Relaxed structures: Pt5Zn3

In Pt5Zn3, every Pt atom was replaced by Co, Pd, Ag or Ir. Each began in the structure of Pt5Zn3, and the atoms and the lattice relaxed within its symmetry.

Pt5Zn3 (Cmmm), relaxed in PBEsol (VASP):
{"group": "Cmmm", "cell": {"a": 7.344, "b": 7.905, "c": 3.945}, "sites": [["Pt", "2a", 0, 0, 0], ["Pt", "4e", 0.25, 0.25, 0], ["Pt", "4h", 0.2297, 0.5, 0.5], ["Zn", "2b", 0, 0.5, 0], ["Zn", "4j", 0, 0.2345, 0.5]]}

Pt5Zn3 (Cmmm), relaxed in MS0 (VASP):
{"group": "Cmmm", "cell": {"a": 7.371, "b": 7.845, "c": 3.9}, "sites": [["Pt", "2a", 0, 0, 0], ["Pt", "4e", 0.25, 0.25, 0], ["Pt", "4h", 0.2403, 0.5, 0.5], ["Zn", "2b", 0, 0.5, 0], ["Zn", "4j", 0, 0.2476, 0.5]]}

Pt5Zn3 (Cmmm), relaxed in vdW-DF2 (SIESTA):
{"group": "Cmmm", "cell": {"a": 7.662, "b": 8.285, "c": 4.155}, "sites": [["Pt", "2a", 0, 0, 0], ["Pt", "4e", 0.25, 0.25, 0], ["Pt", "4h", 0.222, 0.5, 0.5], ["Zn", "2b", 0, 0.5, 0], ["Zn", "4j", 0, 0.2304, 0.5]]}

Ag5Zn3 (Cmmm), relaxed in r2SCAN (VASP):
{"group": "Cmmm", "cell": {"a": 7.514, "b": 8.355, "c": 4.092}, "sites": [["Ag", "2a", 0, 0, 0], ["Ag", "4e", 0.25, 0.25, 0], ["Ag", "4h", 0.229, 0.5, 0.5], ["Zn", "2b", 0, 0.5, 0], ["Zn", "4j", 0, 0.2375, 0.5]]}

Ir5Zn3 (Cmmm), relaxed in r2SCAN (VASP):
{"group": "Cmmm", "cell": {"a": 7.415, "b": 7.869, "c": 3.855}, "sites": [["Ir", "2a", 0, 0, 0], ["Ir", "4e", 0.25, 0.25, 0], ["Ir", "4h", 0.2491, 0, 0.5], ["Zn", "2b", 0, 0.5, 0], ["Zn", "4j", 0, 0.2504, 0.5]]}

Ir5Zn3 (Cmmm), relaxed in MS0 (VASP):
{"group": "Cmmm", "cell": {"a": 7.385, "b": 7.777, "c": 3.806}, "sites": [["Ir", "2a", 0, 0, 0], ["Ir", "4e", 0.25, 0.25, 0], ["Ir", "4h", 0.2468, 0, 0.5], ["Zn", "2b", 0, 0.5, 0], ["Zn", "4j", 0, 0.2502, 0.5]]}

Ir5Zn3 (Cmmm), relaxed in vdW-DF2 (SIESTA):
{"group": "Cmmm", "cell": {"a": 7.541, "b": 8.205, "c": 4.024}, "sites": [["Ir", "2a", 0, 0, 0], ["Ir", "4e", 0.25, 0.25, 0], ["Ir", "4h", 0.2499, 0.5, 0.5], ["Zn", "2b", 0, 0.5, 0], ["Zn", "4j", 0, 0.2508, 0.5]]}

Ag5Zn3 (Cmmm), held on the lattice of Pt5Zn3, relaxed in PBEsol (VASP):
{"group": "Cmmm", "cell": {"a": 7.344, "b": 7.905, "c": 3.945}, "sites": [["Ag", "2a", 0, 0, 0], ["Ag", "4e", 0.25, 0.25, 0], ["Ag", "4h", 0.2302, 0.5, 0.5], ["Zn", "2b", 0, 0.5, 0], ["Zn", "4j", 0, 0.2375, 0.5]]}

Ag5Zn3 (Cmmm), held on the lattice of Pt5Zn3, relaxed in r2SCAN (VASP):
{"group": "Cmmm", "cell": {"a": 7.389, "b": 7.945, "c": 3.972}, "sites": [["Ag", "2a", 0, 0, 0], ["Ag", "4e", 0.25, 0.25, 0], ["Ag", "4h", 0.2305, 0.5, 0.5], ["Zn", "2b", 0, 0.5, 0], ["Zn", "4j", 0, 0.2385, 0.5]]}
